Relaxed surfaces of O2GaK (I-42d)

Miller indices refer to the conventional cell with roughly a = 5.5 Å, c = 8.1 Å. A slab's termination, or an adsorbate's site, needn't be the most stable one. Unless it was free, the lattice is the bulk crystal's, which may come from another functional.

A (001) slab (10 Ga, 10 K and 20 O atoms), relaxed in r2SCAN+rVV10:
40
Lattice="5.6415 0 0 0 5.6415 0 0 0 34.1491" pbc="T T F"
K 2.832 2.551 8.074
O 2.114 5.059 8.077
Ga 0.622 4.972 8.946
O 5.037 3.654 9.185
O 0.227 0.753 9.991
Ga 5.603 2.491 10.511
K 3.275 5.494 10.458
O 1.481 3.384 11.088
O 4.312 2.154 11.777
Ga 2.727 2.879 12.361
K 0.089 5.511 12.513
O 3.331 4.449 13.152
O 1.949 1.636 13.477
Ga 2.673 0.119 14.257
K 5.389 2.828 14.302
O 1.237 4.956 15.118
O 4.054 0.75 15.289
Ga 5.51 0.016 16.141
K 2.645 2.865 16.135
O 0.629 1.41 17.075
O 4.808 4.231 17.075
Ga 5.51 2.805 18.008
K 2.645 5.597 18.014
O 4.054 2.071 18.86
O 1.237 3.507 19.032
K 5.389 5.634 19.847
Ga 2.673 2.701 19.892
O 1.949 1.185 20.672
O 3.331 4.013 20.997
K 0.089 2.952 21.637
Ga 2.727 5.583 21.788
O 4.312 0.667 22.372
O 1.481 5.078 23.061
Ga 5.603 0.33 23.638
K 3.275 2.968 23.692
O 0.227 2.068 24.158
O 5.037 4.808 24.964
Ga 0.622 3.49 25.203
K 2.832 0.27 26.075
O 2.114 3.403 26.072

A (102) slab (14 Ga, 14 K and 28 O atoms), relaxed in r2SCAN+rVV10:
56
Lattice="5.6415 0 0 0 13.5128 0 0 0 25.6093" pbc="T T F"
K 2.715 2.181 7.693
O 1.443 4.38 7.788
K 2.787 12.55 8.146
O 0.744 0.655 8.171
Ga 2.49 5.511 8.53
O 2.12 7.276 8.501
O 1.508 10.295 8.511
Ga 2.654 8.96 8.604
O 4.318 9.01 9.192
K 0.042 3.118 9.503
Ga 5.602 0.004 9.634
Ga 0.023 10.203 9.657
O 3.714 5.019 9.765
K 5.577 6.806 9.83
O 4.859 11.801 9.821
O 4.04 1.028 9.944
O 1.222 13.503 11.022
O 0.834 9.349 11.1
Ga 2.735 1.013 11.233
Ga 2.953 4.363 11.338
O 2.115 2.754 11.407
K 2.959 7.821 11.44
K 2.764 11.34 11.374
O 1.601 5.577 11.718
O 4.344 4.332 12.55
K 5.57 1.962 12.715
O 3.489 0.357 12.805
O 5.067 7.113 12.805
Ga 0.158 8.813 12.75
Ga 0.158 5.414 12.859
K 5.57 12.264 12.894
O 4.344 9.895 13.059
O 1.601 8.649 13.891
K 2.764 2.886 14.236
K 2.959 6.405 14.169
O 2.115 11.472 14.203
Ga 2.953 9.863 14.272
Ga 2.735 13.213 14.376
O 0.834 4.878 14.509
O 1.222 0.723 14.587
O 4.04 13.198 15.665
O 4.859 2.425 15.788
K 5.577 7.42 15.779
O 3.714 9.207 15.844
Ga 5.602 0.709 15.976
Ga 0.023 4.023 15.952
K 0.042 11.108 16.106
O 4.318 5.216 16.417
Ga 2.654 5.266 17.005
O 1.508 3.931 17.099
O 2.12 6.95 17.108
Ga 2.49 8.715 17.08
O 0.744 0.058 17.438
K 2.787 1.676 17.463
O 1.443 9.846 17.821
K 2.715 12.045 17.916
